Relaxed crystal structures

Cu5FeO8 (P-1), relaxed in r2SCAN+U:
{"group": "P-1", "cell": {"a": 5.672, "b": 5.376, "c": 6.388, "alpha": 67.53, "beta": 60.55, "gamma": 87.63}, "sites": [["Fe", "1a", 0, 0, 0], ["Cu", "1d", 0.5, 0, 0], ["Cu", "1e", 0.5, 0.5, 0], ["Cu", "1b", 0, 0, 0.5], ["Cu", "1f", 0.5, 0, 0.5], ["Cu", "1h", 0.5, 0.5, 0.5], ["O", "2i", 0.2157, 0.1892, 0.1077], ["O", "2i", 0.281, 0.7731, -0.0121], ["O", "2i", 0.7583, 0.7836, 0.4028], ["O", "2i", 0.7121, 0.231, 0.5132]]}
